Relaxed structures from a DFT study of the Σ5 (001) twist grain boundary in CsCl-type RhAl

They can include metastable forms and reference structures, such as a clean host or a free molecule. Learned potentials proposed many of the starting structures, and made any amorphous part.

One form of the boundary (108 Al and 108 Rh atoms), relaxed in r2SCAN:
216
Lattice="9.419 0 0.0078 0 9.419 0.0048 -0.9784 4.7038 32.8912" pbc="T T T"
Rh 0.47 1.412 0
Rh 7.064 2.354 0.005
Al 8.005 0.471 1.497
Al 5.18 1.414 1.49
Al 2.352 2.356 1.493
Al 8.951 3.296 1.49
Al 6.121 4.236 1.494
Al 3.296 5.181 1.49
Al 0.472 6.124 1.493
Al 7.062 7.066 1.49
Al 4.241 8.006 1.493
Al 1.413 8.946 1.489
Rh 3.296 0.472 2.971
Rh 0.469 1.409 2.982
Rh 7.067 2.354 2.982
Rh 4.235 3.297 2.967
Rh 1.413 4.242 2.968
Rh 8.005 5.181 2.971
Rh 5.179 6.119 2.966
Rh 2.358 7.065 2.966
Rh 8.945 8.008 2.982
Rh 6.124 8.952 2.983
Al 5.165 1.414 4.467
Al 2.342 2.329 4.496
Al 8.949 3.311 4.467
Al 6.147 4.227 4.496
Al 3.295 5.181 4.504
Al 0.444 6.134 4.495
Al 7.062 7.05 4.467
Al 4.25 8.034 4.496
Al 1.428 8.948 4.467
Al 8.005 9.89 4.526
Rh 4.212 3.254 5.901
Rh 1.368 4.265 5.902
Rh 5.221 6.099 5.901
Rh 2.379 7.107 5.9
Rh 0.484 1.403 5.966
Rh 7.074 2.37 5.966
Rh 8.006 5.18 5.995
Rh 8.937 7.992 5.967
Rh 6.107 8.96 5.968
Rh 3.297 9.89 5.998
Al 5.316 1.396 7.304
Al 8.926 3.158 7.303
Al 7.083 7.197 7.299
Al 1.277 8.97 7.301
Al 2.398 2.864 7.544
Al 5.61 4.288 7.545
Al 0.973 6.083 7.542
Al 4.19 7.502 7.543
Al 8.004 9.886 7.774
Rh 3.292 5.186 8.904
Rh 1.248 1.344 9.005
Rh 7.133 3.143 9.007
Rh 8.871 7.231 9.006
Rh 5.333 9.025 9.008
Rh 4.252 2.445 9.09
Rh 0.552 4.227 9.086
Rh 6.032 6.146 9.091
Rh 2.333 7.926 9.093
Al 8.002 5.186 10.365
Al 3.292 9.895 10.368
Al 8.934 2.297 10.484
Al 2.355 3.294 10.464
Al 5.184 4.249 10.465
Al 1.4 6.122 10.464
Al 4.228 7.077 10.467
Al 7.07 8.076 10.485
Al 0.404 8.964 10.486
Al 6.182 10.826 10.485
Rh 4.231 2.355 11.988
Rh 7.07 3.299 11.968
Rh 0.461 4.247 11.981
Rh 3.293 5.186 11.964
Rh 6.123 6.125 11.989
Rh 8.932 7.074 11.968
Rh 2.353 8.016 11.99
Rh 5.179 8.965 11.969
Rh 1.405 10.825 11.968
Rh 8.002 9.896 12.052
Al 2.348 3.303 13.446
Al 5.175 4.242 13.448
Al 8.002 5.186 13.445
Al 1.409 6.13 13.446
Al 4.236 7.069 13.449
Al 3.292 9.895 13.448
Al 8.949 2.361 13.47
Al 7.053 8.011 13.473
Al 0.467 8.948 13.473
Al 6.117 10.842 13.473
Rh 0.467 4.245 14.941
Rh 4.232 2.361 14.959
Rh 7.057 3.305 14.954
Rh 3.294 5.187 14.95
Rh 6.118 6.127 14.958
Rh 8.943 7.067 14.954
Rh 2.351 8.011 14.959
Rh 5.172 8.953 14.955
Rh 8.002 9.896 14.999
Rh 1.413 10.836 14.955
Al -0.476 2.36 16.445
Al 2.35 3.304 16.438
Al 5.174 4.244 16.443
Al 8.002 5.186 16.439
Al 1.411 6.127 16.438
Al 4.234 7.07 16.445
Al 3.294 9.895 16.447
Al 7.057 8.012 16.452
Al 0.466 8.953 16.451
Al 6.117 10.836 16.452
Rh 7.055 3.303 17.935
Rh 0.466 4.244 17.891
Rh 3.296 5.187 17.934
Rh 6.117 6.129 17.93
Rh -0.476 7.072 17.935
Rh 2.35 8.013 17.931
Rh 5.174 8.953 17.939
Rh 8.001 9.894 17.949
Rh 1.411 10.834 17.935
Rh 4.236 11.779 17.931
Al 2.351 3.297 19.417
Al 5.175 4.244 19.442
Al 8.001 5.192 19.417
Al 1.414 6.128 19.417
Al 4.231 7.07 19.441
Al 7.059 8.01 19.444
Al 0.466 8.954 19.445
Al 3.293 9.898 19.442
Al 6.12 10.836 19.444
Al -0.482 11.778 19.419
Rh 0.466 4.244 20.837
Rh 7.062 3.314 20.921
Rh 3.289 5.175 20.921
Rh 6.115 6.123 20.9
Rh -0.464 7.066 20.922
Rh 2.345 8.015 20.901
Rh 5.175 8.954 20.925
Rh 8.007 9.892 20.908
Rh 1.397 10.841 20.922
Rh 4.236 11.784 20.901
Al 2.285 3.313 22.405
Al 8.064 5.175 22.404
Al 1.398 6.064 22.404
Al 4.239 7.062 22.423
Al 7.068 8.018 22.425
Al 3.284 9.89 22.424
Al 6.113 10.846 22.426
Al -0.466 11.842 22.405
Al 5.176 4.244 22.522
Al 0.465 8.953 22.524
Rh 6.134 6.213 23.797
Rh 2.436 7.994 23.798
Rh 7.915 9.912 23.803
Rh 4.215 11.695 23.799
Rh 3.135 5.114 23.881
Rh -0.403 6.908 23.884
Rh 1.335 10.997 23.883
Rh 7.22 12.796 23.884
Rh 5.175 8.953 23.985
Al 0.464 4.254 25.116
Al 4.278 6.637 25.346
Al 7.495 8.056 25.348
Al 2.858 9.851 25.344
Al 6.07 11.275 25.346
Al 7.191 5.169 25.589
Al 1.385 6.942 25.59
Al -0.458 10.981 25.586
Al 3.151 12.743 25.586
Rh 5.171 4.249 26.891
Rh 2.36 5.179 26.921
Rh -0.469 6.147 26.923
Rh 0.462 8.959 26.894
Rh 1.394 11.77 26.923
Rh 7.983 12.737 26.924
Rh 6.089 7.032 26.99
Rh 3.247 8.04 26.989
Rh 7.1 9.874 26.988
Rh 4.255 10.885 26.989
Al 0.463 4.249 28.364
Al 7.04 5.192 28.422
Al 4.218 6.106 28.394
Al 1.406 7.089 28.423
Al 8.024 8.005 28.395
Al 5.173 8.959 28.386
Al 2.32 9.912 28.393
Al -0.481 10.828 28.423
Al 6.126 11.81 28.393
Al 3.303 12.725 28.422
Rh 2.344 5.187 29.906
Rh -0.477 6.131 29.907
Rh 6.11 7.075 29.924
Rh 3.289 8.02 29.923
Rh 0.462 8.958 29.919
Rh 7.055 9.897 29.922
Rh 4.233 10.842 29.923
Rh 1.4 11.786 29.907
Rh 7.999 12.73 29.908
Rh 5.172 13.668 29.919
Al 7.055 5.193 31.401
Al 4.227 6.133 31.397
Al 1.406 7.074 31.4
Al 7.996 8.015 31.397
Al 5.172 8.958 31.4
Al 2.346 9.903 31.395
Al -0.483 10.843 31.4
Al 6.116 11.784 31.397
Al 3.288 12.725 31.4
Al 0.463 13.668 31.393
Rh 2.345 5.191 32.887
Rh 3.261 8.001 32.891
Rh 0.435 8.942 32.889
Rh 7.055 9.901 32.891
Rh 4.229 10.842 32.889
Rh 1.403 11.785 32.885
Rh 7.998 12.727 32.89
Rh 5.145 13.652 32.894

One form of the boundary (110 Al and 110 Rh atoms), relaxed in r2SCAN:
220
Lattice="9.419 0 -0.0023 0 9.419 0.0003 0.9842 -4.6794 33.8378" pbc="T T T"
Rh 7.066 2.354 0.015
Rh 1.41 4.241 0.02
Rh 5.174 6.124 0.013
Rh 8.943 8.004 0.013
Rh 6.12 8.948 0.015
Al 8.015 0.468 1.511
Al 5.185 1.421 1.507
Al 2.355 2.359 1.502
Al 8.951 3.296 1.507
Al 6.122 4.238 1.5
Al 3.294 5.181 1.505
Al 0.472 6.121 1.506
Al 7.061 7.057 1.511
Al 4.23 8.008 1.506
Al 1.412 8.949 1.495
Rh 4.233 3.304 2.95
Rh 8.012 5.173 2.95
Rh 2.348 7.06 2.947
Rh 3.299 0.485 2.971
Rh 0.48 1.418 2.951
Rh 7.079 2.354 2.987
Rh 1.412 4.239 3.025
Rh 5.169 6.125 2.986
Rh 8.945 7.993 2.986
Rh 6.122 8.949 3.005
Al 1.413 -0.47 4.465
Al 8.023 0.462 4.517
Al 5.191 1.427 4.512
Al 6.123 4.241 4.47
Al 7.055 7.049 4.518
Al 4.224 8.016 4.512
Al 2.358 2.403 4.582
Al 8.996 3.293 4.587
Al 3.251 5.185 4.582
Al 0.468 6.078 4.583
Rh 0.484 1.339 5.899
Rh 4.314 3.306 5.892
Rh 7.934 5.169 5.898
Rh 2.344 7.14 5.891
Rh 6.123 -0.469 5.997
Rh 3.278 0.49 5.993
Rh 7.083 2.376 6.004
Rh 5.159 6.101 6.007
Rh 8.97 7.988 6.005
Rh 1.415 4.243 6.202
Al 7.952 0.489 7.413
Al 5.158 1.356 7.412
Al 7.075 7.122 7.408
Al 4.294 7.998 7.409
Al 1.428 -0.466 7.712
Al 6.134 4.249 7.713
Al 0.467 2.427 8.013
Al 3.25 3.302 8.016
Al 9.02 5.216 8.013
Al 2.383 6.079 8.015
Rh 6.136 -0.458 9.228
Rh 2.39 1.407 9.426
Rh 8.003 3.295 9.431
Rh 1.427 4.253 9.433
Rh 4.276 5.216 9.424
Rh 0.47 7.098 9.432
Rh 9.039 0.475 9.529
Rh 5.21 2.444 9.527
Rh 7.071 6.064 9.536
Rh 3.24 8.032 9.538
Al 7.977 -1.4 10.843
Al 4.301 0.491 10.842
Al 7.084 1.382 10.84
Al 5.194 7.125 10.845
Al 0.498 2.355 10.91
Al 3.329 3.321 10.908
Al 8.95 5.186 10.913
Al 2.362 6.152 10.912
Al 1.429 -0.456 10.959
Al 6.138 4.255 10.958
Rh 6.14 -0.455 12.408
Rh 2.384 1.43 12.449
Rh 8.025 3.298 12.45
Rh 1.43 4.254 12.425
Rh 4.253 5.208 12.448
Rh 3.319 -1.39 12.481
Rh 8.96 0.479 12.479
Rh 5.204 2.365 12.475
Rh 7.073 6.143 12.479
Rh 0.475 7.078 12.451
Al 8.02 -1.397 13.92
Al 1.43 -0.455 13.927
Al 4.258 0.487 13.919
Al 7.081 1.426 13.919
Al 0.492 2.363 13.916
Al 3.321 3.315 13.914
Al 6.139 4.254 13.925
Al 8.957 5.192 13.915
Al 2.368 6.146 13.915
Al 5.198 7.083 13.919
Rh 3.316 -1.396 15.44
Rh 6.14 -0.454 15.424
Rh 8.963 0.485 15.448
Rh 2.371 1.43 15.431
Rh 5.198 2.369 15.438
Rh 8.026 3.311 15.43
Rh 1.43 4.255 15.413
Rh 4.253 5.196 15.431
Rh 7.079 6.139 15.439
Rh 0.487 7.079 15.431
Al 5.198 -2.339 16.919
Al 8.024 -1.398 16.922
Al 1.431 -0.455 16.923
Al 4.255 0.487 16.919
Al 7.082 1.429 16.923
Al 9.907 2.37 16.917
Al 3.313 3.312 16.916
Al 6.14 4.254 16.919
Al 8.965 5.195 16.916
Al 2.371 6.139 16.916
Rh 9.908 -2.338 18.407
Rh 3.316 -1.399 18.399
Rh 6.142 -0.455 18.407
Rh 8.965 0.486 18.425
Rh 2.369 1.43 18.408
Rh 5.197 2.372 18.4
Rh 8.024 3.31 18.407
Rh 1.432 4.256 18.39
Rh 4.255 5.195 18.414
Rh 7.079 6.137 18.398
Al 5.197 -2.342 19.919
Al 8.027 -1.405 19.923
Al 1.438 -0.452 19.923
Al 4.256 0.487 19.913
Al 7.074 1.426 19.924
Al 9.904 2.378 19.923
Al 3.314 3.315 19.919
Al 6.137 4.254 19.919
Al 8.965 5.196 19.911
Al 2.375 6.138 19.918
Rh 9.921 -2.338 21.387
Rh 3.322 -1.402 21.359
Rh 6.142 -0.467 21.39
Rh 8.965 0.487 21.413
Rh 2.37 1.443 21.388
Rh 5.191 2.376 21.363
Rh 8.011 3.31 21.389
Rh 1.435 4.262 21.359
Rh 4.255 5.195 21.43
Rh 7.076 6.13 21.358
Al 8.034 -1.411 22.926
Al 1.445 -0.445 22.925
Al 4.257 0.486 22.88
Al 7.066 1.419 22.93
Al 9.897 2.386 22.928
Al 8.966 5.196 22.879
Al 5.202 -2.384 22.994
Al 3.311 3.359 22.998
Al 6.094 4.25 22.996
Al 2.418 6.141 22.996
Rh 7.155 -3.291 24.3
Rh 3.324 -1.324 24.302
Rh 5.185 2.296 24.312
Rh 1.356 4.266 24.309
Rh 9.925 -2.358 24.407
Rh 6.12 -0.475 24.414
Rh 8.968 0.488 24.405
Rh 2.392 1.446 24.407
Rh 8.005 3.334 24.413
Rh 4.259 5.198 24.61
Al 8.013 -1.338 25.823
Al 1.375 -0.475 25.825
Al 7.145 1.439 25.823
Al 9.928 2.313 25.825
Al 4.261 0.492 26.125
Al 8.967 5.207 26.126
Al 6.101 -3.257 26.429
Al 3.32 -2.381 26.43
Al 5.237 3.385 26.426
Al 2.443 4.252 26.425
Rh 8.98 0.498 27.636
Rh 1.425 -3.247 27.833
Rh 5.236 -1.361 27.831
Rh 3.312 2.365 27.835
Rh 7.117 4.251 27.845
Rh 4.272 5.209 27.841
Rh 8.051 -2.399 27.947
Rh 2.461 -0.429 27.94
Rh 6.081 1.435 27.946
Rh 9.911 3.401 27.939
Al 6.171 -3.276 29.326
Al 3.34 -2.308 29.321
Al 9.928 -1.337 29.256
Al 7.144 -0.444 29.256
Al 1.399 1.447 29.252
Al 8.037 2.338 29.256
Al 5.204 3.313 29.326
Al 2.372 4.279 29.321
Al 4.272 0.5 29.369
Al 8.982 5.21 29.373
Rh 4.273 -4.208 30.834
Rh 8.983 0.501 30.813
Rh 1.45 -3.252 30.852
Rh 8.047 -2.319 30.891
Rh 5.227 -1.384 30.852
Rh 2.383 -0.432 30.888
Rh 6.162 1.437 30.888
Rh 3.316 2.387 30.851
Rh 9.915 3.323 30.887
Rh 7.096 4.256 30.867
Al 8.983 -4.208 32.343
Al 6.165 -3.268 32.332
Al 3.334 -2.316 32.327
Al 9.924 -1.381 32.333
Al 7.101 -0.44 32.333
Al 4.273 0.503 32.338
Al 1.444 1.445 32.331
Al 8.04 2.382 32.336
Al 5.21 3.32 32.331
Al 2.38 4.273 32.327
Rh 4.275 -4.207 33.823
Rh 1.452 -3.263 33.825
Rh 5.221 -1.383 33.825
Rh 8.985 0.5 33.819
Rh 3.329 2.387 33.823

One form of the boundary (48 Al and 48 Rh atoms), relaxed in r2SCAN:
96
Lattice="4.7095 -4.7095 0.0014 4.7095 4.7095 -0.0046 -1.9945 1.6454 29.5282" pbc="T T T"
Rh 3.769 -2.826 0.008
Rh 4.709 0 0
Rh 1.885 0.942 0.008
Al 5.651 -1.885 1.501
Al 2.823 -0.942 1.499
Al 0.001 0.002 1.503
Al 6.593 0.944 1.496
Al 3.77 1.883 1.498
Rh 5.652 2.83 2.949
Rh 3.769 -2.823 2.965
Rh 7.533 -0.945 2.976
Rh 4.707 -0.002 2.977
Rh 1.888 0.943 2.988
Al 5.698 -1.882 4.524
Al 2.845 -0.918 4.525
Al -0.031 0.008 4.506
Al 6.583 0.885 4.474
Al 3.752 1.923 4.51
Rh 5.632 2.837 5.843
Rh 3.729 -2.866 5.86
Rh 4.751 0.016 5.945
Rh 1.906 0.984 5.962
Rh 7.563 -0.933 6.144
Al 5.249 -1.923 7.363
Al 6.607 1.327 7.368
Al 0.493 -0.265 7.537
Al 3.831 1.684 7.509
Rh 2.76 -1.071 8.648
Rh 5.564 -0.116 8.921
Rh 8.403 0.903 8.902
Rh 1.84 1.625 8.931
Al 6.467 1.851 10.223
Al 2.834 3.602 10.175
Al 4.625 -2.002 10.287
Al 0.867 -0.211 10.268
Al 3.739 0.819 10.267
Rh 2.757 -1.071 11.754
Rh 5.597 -0.12 11.796
Rh 8.41 0.802 11.791
Rh 1.836 1.762 11.798
Rh 4.648 2.701 11.819
Al 4.648 -2.015 13.248
Al 0.882 -0.122 13.264
Al 3.71 0.808 13.266
Al 6.536 1.759 13.265
Al 2.763 3.64 13.27
Rh 2.767 -1.07 14.735
Rh 5.593 -0.131 14.764
Rh 1.822 1.757 14.764
Rh 4.648 2.696 14.794
Rh 3.707 5.523 14.76
Al 4.652 -2.013 16.258
Al 0.879 -0.132 16.264
Al 3.704 0.818 16.263
Al 6.533 1.749 16.265
Al 2.766 3.641 16.281
Rh 2.767 -1.075 17.709
Rh 5.578 -0.136 17.731
Rh -0.996 0.825 17.738
Rh 1.817 1.746 17.732
Rh 4.657 2.697 17.774
Al 2.789 3.628 19.242
Al 0.948 -0.224 19.305
Al 3.675 0.807 19.261
Al 6.548 1.838 19.261
Al 4.58 -1.975 19.353
Rh 5.575 0.002 20.597
Rh 1.85 1.743 20.608
Rh 3.721 5.433 20.622
Rh 4.655 2.698 20.881
Al 3.584 -0.058 22.019
Al 6.921 1.892 21.992
Al 0.808 0.299 22.16
Al 2.165 3.55 22.166
Rh -0.148 2.559 23.384
Rh 5.508 0.642 23.567
Rh 2.663 1.611 23.584
Rh 1.782 -1.211 23.686
Rh 3.685 4.492 23.669
Al 3.663 -0.296 25.018
Al 7.445 1.618 25.023
Al 4.569 2.545 25.003
Al 1.716 3.508 25.004
Al 0.832 0.742 25.054
Rh 5.526 0.684 26.541
Rh 1.763 -1.204 26.58
Rh 2.708 1.629 26.551
Rh -0.119 2.571 26.553
Rh 3.645 4.449 26.564
Al 3.645 -0.257 28.031
Al 0.821 0.683 28.033
Al 7.413 1.624 28.025
Al 4.591 2.569 28.03
Al 1.763 3.512 28.027
Rh 5.529 0.684 29.52
Rh 3.646 4.453 29.521

One form of the boundary (50 Al and 50 Rh atoms), relaxed in r2SCAN:
100
Lattice="4.7095 -4.7095 0 4.7095 4.7095 0.0005 0.9428 0.96 30.7184" pbc="T T T"
Al 4.238 -1.413 0
Al 1.413 -0.472 0.003
Al 5.182 1.415 0
Al 2.355 2.355 0
Rh 5.183 -3.299 1.494
Rh 6.121 -0.474 1.464
Rh 3.296 0.474 1.503
Rh 7.065 2.356 1.473
Rh 4.238 3.298 1.49
Al 4.239 -1.413 2.998
Al 1.408 -0.474 3.007
Al 8.006 0.478 2.994
Al 5.182 1.407 2.995
Al 2.36 2.358 3.006
Rh 6.125 -0.478 4.411
Rh 7.062 2.362 4.414
Rh 5.195 -3.296 4.49
Rh 3.283 0.471 4.495
Rh 4.238 3.297 4.476
Al 4.24 -1.412 6.005
Al 8.059 0.466 5.966
Al 5.129 1.419 5.969
Al 1.399 -0.432 6.112
Al 2.369 2.315 6.111
Rh 6.159 -0.406 7.288
Rh 7.031 2.288 7.29
Rh 5.118 -3.219 7.541
Rh 3.362 0.392 7.548
Rh 4.238 3.299 7.484
Al 8.085 0.277 9.05
Al 5.101 1.618 9.049
Al 1.883 0.953 9.427
Al 2.851 -1.742 9.453
Al 5.62 -1.071 9.452
Rh 4.681 -2.864 10.831
Rh 3.793 0.056 10.823
Rh 2.871 2.854 10.825
Rh 5.603 3.759 10.829
Rh 6.593 0.951 10.957
Al 2.807 -1.849 12.338
Al 5.67 -0.961 12.337
Al 1.883 0.953 12.319
Al 8.468 0.002 12.364
Al 4.716 1.901 12.359
Rh 4.713 -2.818 13.85
Rh 3.766 0.008 13.828
Rh 6.594 0.954 13.919
Rh 2.83 2.833 13.867
Rh 5.648 3.781 13.871
Al 1.886 0.952 15.347
Al 2.827 -1.874 15.359
Al 5.651 -0.932 15.352
Al 8.477 0.01 15.371
Al 4.712 1.894 15.367
Rh 4.715 -2.819 16.847
Rh 3.769 0.008 16.799
Rh 7.534 -1.871 16.851
Rh 6.598 0.953 16.89
Rh 5.651 3.78 16.868
Al 5.647 -0.939 18.359
Al 8.48 0.009 18.399
Al 1.895 0.96 18.355
Al 4.693 1.923 18.381
Al 7.556 2.811 18.38
Rh 3.771 0.011 19.761
Rh 4.76 -2.798 19.889
Rh 7.492 -1.892 19.893
Rh 6.57 0.906 19.895
Rh 5.683 3.826 19.887
Al 8.481 0.009 21.292
Al 4.743 2.033 21.267
Al 7.512 2.704 21.265
Al 5.262 -0.656 21.669
Al 2.278 0.685 21.668
Rh 6.125 -2.338 23.234
Rh 7.002 0.57 23.171
Rh 5.245 4.18 23.177
Rh 3.333 -1.326 23.428
Rh 4.205 1.367 23.43
Al 7.994 -1.353 24.607
Al 8.964 1.394 24.607
Al 5.234 -0.457 24.749
Al 6.124 2.374 24.713
Al 2.305 0.495 24.753
Rh 6.125 -2.335 26.242
Rh 7.081 0.491 26.223
Rh 5.168 4.258 26.228
Rh 3.301 -1.4 26.305
Rh 4.239 1.44 26.308
Al 8.003 -1.396 27.712
Al 5.182 -0.445 27.723
Al 2.358 0.484 27.724
Al 8.956 1.436 27.711
Al 6.125 2.375 27.721
Rh 6.126 -2.336 29.229
Rh 3.298 -1.394 29.245
Rh 7.068 0.488 29.215
Rh 5.18 4.261 29.224
Rh 4.242 1.436 29.254
Al 8.951 1.434 30.715

One form of the boundary (55 Al and 55 Rh atoms), relaxed in r2SCAN:
110
Lattice="4.7095 -4.7095 -0.0011 4.7095 4.7095 0.001 3.7644 -1.9145 33.7156" pbc="T T T"
Al 5.181 -3.296 0
Al 2.355 -2.355 0
Al 6.122 -0.463 0.001
Al 3.296 0.471 0
Al 4.238 3.304 0
Rh 7.064 -2.355 1.491
Rh 4.236 -1.416 1.474
Rh 1.41 -0.467 1.494
Rh 8.009 0.466 1.494
Rh 5.183 1.415 1.474
Al 5.185 -3.295 3.007
Al 6.122 -0.465 2.996
Al 3.297 0.464 2.996
Al 7.064 2.354 2.999
Al 4.233 3.293 3.007
Rh 4.24 -1.421 4.415
Rh 5.178 1.419 4.415
Rh 7.064 -2.356 4.478
Rh 1.398 -0.472 4.491
Rh 8.02 0.47 4.492
Al 6.174 -0.477 5.971
Al 3.244 0.474 5.969
Al 7.064 2.353 6.007
Al 5.193 -3.338 6.113
Al 8.934 -1.374 6.11
Rh 4.272 -1.349 7.294
Rh 5.145 1.346 7.292
Rh 7.065 -2.358 7.485
Rh 1.474 -0.551 7.546
Rh 7.943 0.547 7.547
Al 6.205 -0.677 9.054
Al 3.213 0.663 9.052
Al 9.416 -0.01 9.431
Al 3.739 -2.028 9.456
Al 5.678 2.012 9.458
Rh 5.695 -2.819 10.837
Rh 8.427 -1.911 10.836
Rh 1.909 -0.906 10.839
Rh 7.506 0.889 10.838
Rh 4.708 -0.01 10.958
Al 3.784 -1.92 12.343
Al 9.417 -0.01 12.325
Al 5.632 1.899 12.342
Al 7.541 -3.772 12.365
Al 6.583 -0.957 12.364
Rh 5.653 -2.841 13.877
Rh 8.472 -1.89 13.871
Rh 1.878 -0.953 13.86
Rh 4.708 -0.012 13.919
Rh 7.537 0.933 13.859
Al 7.535 -3.78 15.365
Al 3.765 -1.894 15.36
Al 6.59 -0.951 15.364
Al 9.416 -0.011 15.354
Al 5.651 1.872 15.357
Rh 8.475 -1.893 16.84
Rh 6.591 -5.663 16.857
Rh 5.649 -2.841 16.861
Rh 4.707 -0.014 16.876
Rh 7.534 0.934 16.855
Al 7.532 -3.779 18.359
Al 3.766 -1.896 18.362
Al 6.593 -0.956 18.352
Al 9.418 -0.013 18.356
Al 5.648 1.873 18.351
Rh 8.475 -1.895 19.797
Rh 4.711 -0.016 19.845
Rh 7.53 0.934 19.839
Rh 5.646 -2.84 19.857
Rh 11.305 -0.954 19.856
Al 7.55 -3.806 21.374
Al 3.766 -1.897 21.391
Al 6.6 -0.949 21.352
Al 9.399 0.013 21.373
Al 5.641 1.865 21.352
Rh 8.475 -1.897 22.758
Rh 5.677 -2.796 22.878
Rh 11.273 -1.001 22.878
Rh 4.755 0.004 22.88
Rh 7.488 0.912 22.879
Al 7.504 -3.919 24.258
Al 3.767 -1.896 24.285
Al 9.444 0.121 24.26
Al 9.97 -2.57 24.664
Al 6.978 -1.23 24.662
Rh 5.239 -2.454 26.169
Rh 11.709 -1.356 26.17
Rh 6.118 0.451 26.231
Rh 8.038 -3.253 26.424
Rh 8.911 -0.558 26.422
Al 4.249 -0.533 27.606
Al 7.989 1.431 27.603
Al 6.119 -4.26 27.709
Al 9.939 -2.38 27.747
Al 7.009 -1.43 27.745
Rh 5.163 -2.377 29.224
Rh 11.785 -1.435 29.225
Rh 6.119 0.449 29.238
Rh 8.005 -3.326 29.301
Rh 8.942 -0.486 29.301
Al 8.95 -5.2 30.709
Al 6.119 -4.261 30.718
Al 9.886 -2.37 30.72
Al 7.061 -1.442 30.72
Al 7.998 1.388 30.709
Rh 8 -3.322 32.242
Rh 5.174 -2.373 32.223
Rh 11.773 -1.44 32.222
Rh 8.947 -0.491 32.242
Rh 6.118 0.448 32.225
